Relaxed structures: P63/mcm Ta5N6(10-10) on I41/a CaMoO4(001)

1 cell of Ta5N6(10-10) on 2 of CaMoO4(001), with [1-210] along [100]; the film is strained by +0.7% and +0.1% in the plane and −0.1% along its normal. The learned potential PET-MAD placed the film on the substrate, for up to three pairs of terminations. DFT then relaxed up to 6 Å on each side of the interface, with the rest of the substrate held and the rest of the film rigid, and the same atoms of each slab alone.

The interface (14 Ca, 14 Mo, 36 N, 56 O and 30 Ta atoms), relaxed in r2SCAN+rVV10:
150
Lattice="5.2092 0 0 0 10.4184 0 0 0 46.08" pbc="T T F"
O 4.327 1.164 6.722
O 0.876 4.057 6.72
O 4.327 6.373 6.722
O 0.876 9.266 6.72
Mo 5.205 0.004 7.695
Ca 2.602 2.605 7.748
Mo 5.205 5.213 7.695
Ca 2.602 7.814 7.748
O 1.283 0.893 8.599
O 3.923 4.317 8.598
O 1.283 6.103 8.599
O 3.923 9.527 8.598
O 3.955 1.758 9.534
O 1.255 3.451 9.537
O 3.955 6.967 9.534
O 1.255 8.66 9.537
Ca 2.603 0 10.472
Mo 0 2.604 10.476
Ca 2.603 5.21 10.472
Mo 0 7.814 10.476
O 0.802 1.357 11.448
O 4.406 3.852 11.448
O 0.802 6.566 11.448
O 4.406 9.061 11.448
O 3.404 1.343 12.357
O 1.805 3.866 12.357
O 3.404 6.552 12.357
O 1.805 9.076 12.357
Ca 0 0 13.325
Mo 2.605 2.605 13.325
Ca 0 5.209 13.325
Mo 2.605 7.814 13.325
O 1.343 1.805 14.293
O 3.866 3.404 14.293
O 1.343 7.015 14.293
O 3.866 8.613 14.293
O 3.866 0.799 15.184
O 1.343 4.41 15.184
O 3.866 6.008 15.184
O 1.343 9.619 15.184
Mo 2.605 0 16.152
Ca 0 2.605 16.152
Mo 2.605 5.209 16.152
Ca 0 7.814 16.152
O 1.805 1.262 17.12
O 3.404 3.947 17.12
O 1.805 6.471 17.12
O 3.404 9.156 17.12
O 4.41 1.262 18.01
O 0.799 3.947 18.01
O 4.41 6.471 18.01
O 0.799 9.156 18.01
Mo 0 0 18.978
Ca 2.605 2.605 18.978
Mo 0 5.209 18.978
Ca 2.605 7.814 18.978
O 1.262 0.799 19.946
O 3.947 4.41 19.946
O 1.262 6.008 19.946
O 3.947 9.619 19.946
O 3.931 1.774 20.814
O 3.936 6.99 20.833
O 1.233 8.626 20.792
O 1.313 3.404 20.885
Mo 5.208 2.568 21.757
Ca 2.645 5.221 21.803
Mo 0.003 7.806 21.772
Ca 2.603 0.04 21.881
O 0.763 6.444 22.648
O 4.429 3.851 22.693
O 4.264 8.978 22.716
O 0.798 1.357 22.758
O 1.521 8.979 23.492
O 3.438 1.326 23.925
O 3.316 6.462 24.041
O 2.035 3.747 24.293
Ca 0.006 5.049 24.435
Ca 5.15 10.406 24.469
Mo 2.356 7.865 24.609
Mo 2.736 2.46 25.239
O 0.816 6.928 25.26
O 3.485 9.153 25.305
O 4.63 3.058 25.821
O 1.722 0.775 25.868
Ta 2.752 9.595 27.137
Ta 0.686 1.99 27.163
Ta 0.767 6.955 27.184
N 4.332 0.631 27.255
N 2.483 3.045 27.299
Ta 4.083 4.476 27.359
N 2.481 5.765 27.414
N 4.4 8.257 27.443
N 1.667 0.566 28.621
Ta 3.339 1.741 28.739
Ta 3.385 7.078 28.677
N 1.722 8.341 28.652
N 5.045 3.092 28.759
Ta 1.567 4.403 28.807
N 5.09 5.754 28.767
Ta 0.014 9.679 28.756
N 4.249 0.558 30.242
Ta 2.498 9.644 30.234
N 2.526 3.08 30.253
Ta 4.28 4.422 30.27
N 2.548 5.783 30.276
N 4.22 8.288 30.268
Ta 3.378 1.824 31.702
Ta 1.616 4.425 31.707
Ta 3.378 7.024 31.711
Ta 5.161 9.642 31.686
N 1.674 0.569 31.771
N 5.088 3.072 31.781
N 5.089 5.778 31.782
N 1.679 8.292 31.77
N 4.275 0.556 33.197
Ta 0.78 1.821 33.229
N 2.494 3.086 33.194
N 2.493 5.769 33.199
Ta 0.779 7.032 33.23
N 4.278 8.299 33.194
Ta 4.225 4.428 33.274
Ta 2.544 9.637 33.273
N 1.641 0.562 34.724
N 5.132 3.083 34.722
Ta 1.664 4.427 34.714
N 5.129 5.77 34.724
N 1.64 8.29 34.721
Ta 5.106 9.636 34.716
Ta 4.183 4.425 36.143
Ta 2.588 9.633 36.146
N 4.315 0.546 36.234
Ta 0.782 1.824 36.213
N 2.455 3.095 36.231
N 2.453 5.754 36.234
Ta 0.78 7.035 36.211
N 4.314 8.303 36.232
N 1.68 0.548 37.721
N 5.088 3.092 37.719
Ta 1.605 4.427 37.747
N 5.088 5.758 37.718
N 1.684 8.3 37.722
Ta 5.165 9.635 37.75
Ta 3.383 1.817 37.87
Ta 3.387 7.033 37.873
N 4.141 0.52 39.101
N 2.63 3.119 39.097
Ta 4.092 4.423 39.053
N 2.628 5.729 39.096
N 4.142 8.33 39.105
Ta 2.673 9.634 39.059

The strained slab of P63/mcm Ta5N6(10-10) alone (36 N and 30 Ta atoms), relaxed in r2SCAN+rVV10:
66
Lattice="5.2092 0 0 0 10.4184 0 0 0 25.6" pbc="T T F"
N 4.644 0.231 6.84
N 2.731 2.687 6.843
N 2.729 5.44 6.844
N 4.642 7.896 6.841
Ta 1.083 1.457 7.004
Ta 4.254 4.065 6.982
Ta 1.079 6.667 7.005
Ta 3.117 9.276 6.982
Ta 3.687 1.457 8.295
Ta 3.686 6.67 8.296
N 1.958 0.196 8.37
N 0.204 2.723 8.367
Ta 1.868 4.063 8.382
N 0.203 5.404 8.369
N 1.958 7.931 8.367
Ta 0.295 9.273 8.381
N 4.534 0.197 9.863
N 2.839 2.72 9.864
Ta 4.586 4.063 9.892
N 2.838 5.406 9.864
N 4.532 7.93 9.864
Ta 2.785 9.273 9.892
Ta 3.686 1.458 11.319
Ta 1.918 4.064 11.315
Ta 3.684 6.667 11.32
Ta 0.243 9.273 11.314
N 1.976 0.204 11.392
N 0.185 2.713 11.393
N 0.185 5.413 11.393
N 1.976 7.922 11.393
N 4.575 0.192 12.813
Ta 1.081 1.457 12.844
N 2.795 2.722 12.809
N 2.794 5.405 12.814
Ta 1.08 6.667 12.845
N 4.579 7.934 12.809
Ta 4.526 4.063 12.889
Ta 2.845 9.273 12.888
N 1.942 0.197 14.339
N 0.224 2.719 14.337
Ta 1.964 4.062 14.33
N 0.22 5.405 14.339
N 1.941 7.926 14.336
Ta 0.198 9.272 14.331
N 4.616 0.182 15.849
Ta 1.083 1.46 15.828
N 2.756 2.731 15.846
Ta 4.483 4.061 15.758
N 2.754 5.39 15.85
Ta 1.081 6.671 15.826
N 4.614 7.939 15.847
Ta 2.888 9.268 15.761
N 1.981 0.184 17.336
N 0.179 2.727 17.335
N 0.179 5.394 17.333
N 1.984 7.935 17.337
Ta 1.906 4.063 17.362
Ta 0.257 9.27 17.365
Ta 3.684 1.453 17.486
Ta 3.687 6.669 17.488
N 4.441 0.156 18.716
N 2.931 2.755 18.713
Ta 4.392 4.059 18.668
N 2.929 5.365 18.712
N 4.443 7.966 18.72
Ta 2.974 9.27 18.674

The interface (14 Ca, 14 Mo, 36 N, 56 O and 30 Ta atoms), relaxed in r2SCAN+rVV10:
150
Lattice="5.2092 0 0 0 10.4184 0 0 0 48" pbc="T T F"
O 4.327 1.164 7.452
O 0.876 4.057 7.451
O 4.327 6.373 7.452
O 0.876 9.266 7.451
Mo 5.205 0.004 8.426
Mo 5.205 5.213 8.426
Ca 2.602 2.605 8.479
Ca 2.602 7.814 8.479
O 1.283 0.893 9.329
O 3.923 4.317 9.328
O 1.283 6.103 9.329
O 3.923 9.527 9.328
O 3.955 1.758 10.265
O 1.255 3.451 10.267
O 3.955 6.967 10.265
O 1.255 8.66 10.267
Ca 2.603 0 11.203
Mo 0 2.604 11.207
Ca 2.603 5.21 11.203
Mo 0 7.814 11.207
O 0.802 1.357 12.179
O 4.406 3.852 12.178
O 0.802 6.566 12.179
O 4.406 9.061 12.178
O 3.404 1.343 13.088
O 1.805 3.866 13.088
O 3.404 6.552 13.088
O 1.805 9.076 13.088
Ca 0 0 14.056
Mo 2.605 2.605 14.056
Ca 0 5.209 14.056
Mo 2.605 7.814 14.056
O 1.343 1.805 15.024
O 3.866 3.404 15.024
O 1.343 7.015 15.024
O 3.866 8.613 15.024
O 3.866 0.799 15.914
O 1.343 4.41 15.914
O 3.866 6.008 15.914
O 1.343 9.619 15.914
Mo 2.605 0 16.882
Ca 0 2.605 16.882
Mo 2.605 5.209 16.882
Ca 0 7.814 16.882
O 1.805 1.262 17.85
O 3.404 3.947 17.85
O 1.805 6.471 17.85
O 3.404 9.156 17.85
O 4.41 1.262 18.74
O 0.799 3.947 18.74
O 4.41 6.471 18.74
O 0.799 9.156 18.74
Mo 0 0 19.708
Ca 2.605 2.605 19.708
Mo 0 5.209 19.708
Ca 2.605 7.814 19.708
O 1.262 0.799 20.676
O 3.947 4.41 20.676
O 1.262 6.008 20.676
O 3.947 9.619 20.676
O 3.887 6.994 21.549
O 4.009 1.833 21.625
O 1.181 3.467 21.579
O 1.368 8.553 21.563
Mo 0.02 7.765 22.429
Ca 2.661 10.346 22.529
Mo 0.018 2.643 22.628
Ca 2.516 5.24 22.618
O 0.968 1.35 23.415
O 4.535 9.074 23.366
O 0.616 6.516 23.527
O 4.108 3.746 23.644
O 3.556 1.204 24.314
O 1.45 3.882 24.276
O 2.158 9.17 24.671
O 3.049 6.295 24.823
Mo 2.662 2.62 24.906
Ca 0.131 10.352 25.246
Ca 5.11 5.092 25.398
Mo 3.024 7.901 25.617
O 4.735 8.194 25.87
O 1.198 1.784 26.002
O 3.561 3.395 26.477
N 2.363 8.039 27.334
N 4.124 0.357 27.386
Ta 2.556 1.628 27.433
O 2.136 5.357 27.422
Ta 3.259 4.211 28.537
Ta 3.396 9.326 28.625
N 1.65 0.197 28.708
N 4.934 5.383 28.747
Ta 1.387 6.755 28.671
Ta 5.088 1.548 28.804
N 1.586 2.894 28.799
N 5.001 8.117 28.835
Ta 0.662 4.154 30.148
N 2.393 5.427 30.114
Ta 0.763 9.418 30.141
N 4.198 0.207 30.211
N 4.197 2.909 30.231
N 2.4 8.07 30.154
Ta 2.484 1.561 30.319
Ta 4.104 6.755 30.278
N 1.542 0.201 31.734
Ta 4.998 1.554 31.734
N 1.518 2.914 31.73
N 5.07 5.409 31.712
Ta 1.591 6.754 31.7
N 5.097 8.114 31.713
N 4.185 0.209 33.235
Ta 2.455 1.55 33.161
N 4.188 2.89 33.241
Ta 0.69 4.155 33.204
N 2.403 5.421 33.237
Ta 4.136 6.758 33.162
N 2.404 8.097 33.241
Ta 0.691 9.365 33.206
N 1.58 0.211 34.664
Ta 5.059 1.55 34.739
N 1.583 2.888 34.66
Ta 3.294 4.155 34.696
N 5.008 5.417 34.665
Ta 1.531 6.759 34.74
N 5.009 8.1 34.66
Ta 3.295 9.365 34.695
N 4.12 0.195 36.186
Ta 2.409 1.548 36.196
N 4.134 2.893 36.187
N 2.422 5.422 36.156
Ta 4.19 6.765 36.16
N 2.451 8.099 36.174
Ta 5.097 1.522 37.628
Ta 1.517 6.723 37.59
Ta 3.338 4.239 37.669
N 5.003 5.432 37.672
N 5.015 8.108 37.67
N 1.598 0.242 37.831
N 1.655 2.869 37.794
Ta 3.225 9.351 37.756
N 4.242 2.936 39.053
Ta 4.149 6.71 39.147
Ta 0.596 9.258 39.055
N 4.236 0.16 39.178
Ta 2.684 1.614 39.211
N 2.389 5.375 39.194
N 2.448 8.092 39.214
Ta 0.763 3.886 39.505
Ta 1.469 6.733 40.436
N 1.611 2.563 40.542
N 5.187 5.501 40.534

The strained slab of P63/mcm Ta5N6(10-10) alone (36 N and 30 Ta atoms), relaxed in r2SCAN+rVV10:
66
Lattice="5.2092 0 0 0 10.4184 0 0 0 26.88" pbc="T T F"
N 4.08 0.237 6.831
N 2.443 7.734 6.856
Ta 2.614 1.514 6.95
Ta 3.283 9.073 7.876
N 1.69 0.155 8.226
Ta 5.084 1.484 8.208
N 1.621 2.866 8.236
N 4.959 5.405 8.177
Ta 1.371 6.791 8.169
Ta 3.465 4.049 8.326
N 4.994 8.119 8.387
Ta 0.8 4.169 9.59
N 2.477 5.444 9.586
N 2.39 8.055 9.624
N 4.255 0.194 9.698
N 4.26 2.842 9.711
Ta 0.731 9.433 9.664
Ta 2.512 1.506 9.783
Ta 4.137 6.731 9.788
N 1.587 0.183 11.231
Ta 5.053 1.536 11.226
N 1.563 2.884 11.209
N 5.123 5.381 11.201
Ta 1.629 6.741 11.205
N 5.125 8.093 11.207
N 4.232 0.19 12.725
Ta 2.502 1.531 12.651
N 4.236 2.871 12.731
Ta 0.738 4.136 12.694
N 2.451 5.402 12.727
Ta 4.183 6.74 12.652
N 2.451 8.078 12.731
Ta 0.738 9.346 12.696
N 5.056 8.082 14.15
N 1.628 0.193 14.153
Ta 5.106 1.531 14.229
N 1.631 2.869 14.15
Ta 3.341 4.136 14.186
N 5.055 5.398 14.155
Ta 1.578 6.74 14.23
Ta 3.342 9.346 14.184
N 2.47 5.403 15.646
N 4.167 0.176 15.676
Ta 2.457 1.53 15.685
N 4.181 2.874 15.677
Ta 4.238 6.747 15.65
N 2.499 8.081 15.664
Ta 5.144 1.504 17.118
Ta 1.565 6.705 17.08
Ta 3.386 4.221 17.159
N 5.051 5.413 17.162
N 5.062 8.089 17.16
Ta 3.273 9.332 17.246
N 1.646 0.223 17.321
N 1.702 2.85 17.284
N 4.29 2.917 18.543
Ta 0.643 9.239 18.545
Ta 4.196 6.691 18.637
N 4.284 0.141 18.668
Ta 2.731 1.596 18.701
N 2.437 5.356 18.684
N 2.495 8.073 18.704
Ta 0.81 3.867 18.994
Ta 1.516 6.714 19.926
N 1.658 2.545 20.032
N 0.025 5.482 20.023

The interface (14 Ca, 14 Mo, 36 N, 56 O and 30 Ta atoms), relaxed in r2SCAN+rVV10:
150
Lattice="5.2092 0 0 0 10.4184 0 0 0 46.08" pbc="T T F"
O 4.327 1.164 6.942
O 0.876 4.057 6.94
O 4.327 6.373 6.942
O 0.876 9.266 6.94
Mo 5.205 0.004 7.915
Mo 5.205 5.213 7.915
Ca 2.602 2.605 7.968
Ca 2.602 7.814 7.968
O 1.283 0.893 8.819
O 3.923 4.317 8.818
O 1.283 6.103 8.819
O 3.923 9.527 8.818
O 3.955 1.758 9.754
O 1.255 3.451 9.757
O 3.955 6.967 9.754
O 1.255 8.66 9.757
Ca 2.603 0 10.692
Mo 0 2.604 10.696
Ca 2.603 5.21 10.692
Mo 0 7.814 10.696
O 0.802 1.357 11.668
O 4.406 3.852 11.668
O 0.802 6.566 11.668
O 4.406 9.061 11.668
O 3.404 1.343 12.577
O 1.805 3.866 12.577
O 3.404 6.552 12.577
O 1.805 9.076 12.577
Ca 0 0 13.545
Mo 2.605 2.605 13.545
Ca 0 5.209 13.545
Mo 2.605 7.814 13.545
O 1.343 1.805 14.513
O 3.866 3.404 14.513
O 1.343 7.015 14.513
O 3.866 8.613 14.513
O 3.866 0.799 15.404
O 1.343 4.41 15.404
O 3.866 6.008 15.404
O 1.343 9.619 15.404
Mo 2.605 0 16.372
Ca 0 2.605 16.372
Mo 2.605 5.209 16.372
Ca 0 7.814 16.372
O 1.805 1.262 17.34
O 3.404 3.947 17.34
O 1.805 6.471 17.34
O 3.404 9.156 17.34
O 4.41 1.262 18.23
O 0.799 3.947 18.23
O 4.41 6.471 18.23
O 0.799 9.156 18.23
Mo 0 0 19.198
Ca 2.605 2.605 19.198
Mo 0 5.209 19.198
Ca 2.605 7.814 19.198
O 1.262 0.799 20.166
O 3.947 4.41 20.166
O 1.262 6.008 20.166
O 3.947 9.619 20.166
O 4.034 7.001 21.045
O 3.887 1.826 21.081
O 1.363 3.363 21.083
O 1.181 8.606 21.089
Ca 2.49 0.09 22.048
Mo 0.004 2.621 21.976
Ca 2.696 5.153 22.015
Mo 5.189 7.808 22.124
O 4.559 3.958 22.897
O 0.654 1.37 23.04
O 4.025 8.981 22.991
O 1.144 6.638 23.068
O 3.819 6.551 23.631
O 1.362 9.084 23.685
O 3.208 1.297 24.197
Mo 2.59 7.805 24.19
O 2.052 3.931 24.335
Ca 0.22 5.377 24.892
Ca 5.08 10.361 24.903
Mo 2.772 2.628 25.282
O 4.561 3.269 25.402
O 3.366 8.88 25.519
O 2.074 6.843 25.74
O 1.215 1.822 26.02
N 3.461 1.18 27.198
Ta 4.99 2.525 27.248
N 4.808 6.356 27.231
Ta 3.299 7.735 27.172
N 3.117 3.729 27.282
N 5.02 8.995 27.339
Ta 4.051 5.026 28.467
Ta 4.179 10.308 28.493
Ta 0.668 7.655 28.611
N 0.647 1.107 28.749
Ta 2.333 2.44 28.675
N 0.593 3.8 28.693
N 2.393 6.311 28.693
N 2.456 9.004 28.654
N 3.217 1.105 30.13
N 3.184 3.776 30.129
Ta 1.451 5.048 30.08
N 5.008 6.317 30.105
N 5.039 8.981 30.132
Ta 1.551 10.205 30.094
Ta 4.946 2.447 30.237
Ta 3.298 7.651 30.212
N 2.332 6.293 31.649
Ta 0.613 7.65 31.649
N 0.705 1.082 31.654
Ta 2.421 2.442 31.656
N 0.686 3.796 31.659
N 2.354 8.999 31.656
Ta 4.963 2.44 33.097
Ta 1.518 5.043 33.14
Ta 3.282 7.649 33.096
Ta 1.518 10.252 33.141
N 3.231 1.102 33.176
N 3.231 3.778 33.172
N 5.016 6.309 33.176
N 5.012 8.989 33.171
N 0.627 1.098 34.597
N 0.624 3.782 34.598
Ta 4.119 5.046 34.641
N 2.412 6.309 34.6
N 2.412 8.989 34.6
Ta 4.123 10.255 34.638
Ta 2.353 2.441 34.674
Ta 0.683 7.649 34.674
N 3.284 1.115 36.103
Ta 5.016 2.439 36.095
N 3.278 3.764 36.103
N 4.967 6.323 36.103
Ta 3.232 7.65 36.098
N 4.97 8.976 36.102
N 0.631 1.094 37.647
Ta 2.298 2.441 37.608
N 0.63 3.786 37.638
Ta 4.127 5.045 37.627
N 2.41 6.304 37.647
Ta 0.738 7.651 37.608
N 2.406 9 37.633
Ta 4.128 10.249 37.629
Ta 1.517 5.045 38.923
Ta 1.526 10.25 38.93
Ta 4.686 2.442 39.002
Ta 3.562 7.655 39.004
N 3.171 1.06 39.101
N 3.164 3.821 39.103
N 5.081 6.269 39.104
N 5.087 9.031 39.105

The strained slab of P63/mcm Ta5N6(10-10) alone (36 N and 30 Ta atoms), relaxed in r2SCAN+rVV10:
66
Lattice="5.2092 0 0 0 10.4184 0 0 0 25.6" pbc="T T F"
N 3.37 1.088 6.893
Ta 4.847 2.395 6.944
N 3.37 3.703 6.893
N 4.9 6.297 6.893
Ta 3.423 7.605 6.944
N 4.9 8.912 6.893
Ta 4.135 5 8.146
Ta 4.134 10.209 8.146
Ta 2.341 2.396 8.222
Ta 0.719 7.605 8.222
N 0.637 1.035 8.307
N 0.637 3.756 8.306
N 2.423 6.244 8.306
N 2.423 8.965 8.307
N 3.213 1.074 9.745
N 3.213 3.716 9.745
Ta 1.531 5 9.703
N 5.056 6.284 9.745
N 5.056 8.926 9.745
Ta 1.53 10.21 9.704
Ta 4.957 2.396 9.827
Ta 3.313 7.605 9.827
N 0.702 1.042 11.268
Ta 2.428 2.396 11.264
N 0.701 3.75 11.268
N 2.359 6.251 11.268
Ta 0.632 7.605 11.264
N 2.359 8.959 11.267
Ta 4.975 2.396 12.712
Ta 3.294 7.605 12.711
N 3.243 1.058 12.791
N 3.243 3.734 12.787
Ta 1.53 5 12.755
N 5.028 6.265 12.791
N 5.024 8.946 12.786
Ta 1.53 10.208 12.756
N 0.639 1.054 14.212
N 0.636 3.738 14.213
N 2.424 6.265 14.215
N 2.425 8.945 14.214
Ta 2.365 2.397 14.289
Ta 4.131 5.002 14.256
Ta 0.696 7.605 14.289
Ta 4.135 10.212 14.252
N 3.296 1.071 15.718
Ta 5.028 2.395 15.71
N 3.29 3.721 15.718
N 4.979 6.28 15.718
Ta 3.244 7.606 15.713
N 4.982 8.932 15.717
Ta 2.31 2.397 17.222
Ta 4.139 5.001 17.242
Ta 0.75 7.607 17.223
N 2.418 8.956 17.248
Ta 4.14 10.205 17.244
N 0.643 1.05 17.262
N 0.642 3.742 17.253
N 2.422 6.26 17.262
Ta 1.529 5.001 18.538
Ta 1.538 10.206 18.545
Ta 4.698 2.398 18.617
Ta 3.574 7.612 18.619
N 3.183 1.016 18.716
N 3.176 3.778 18.718
N 5.093 6.225 18.719
N 5.099 8.987 18.72
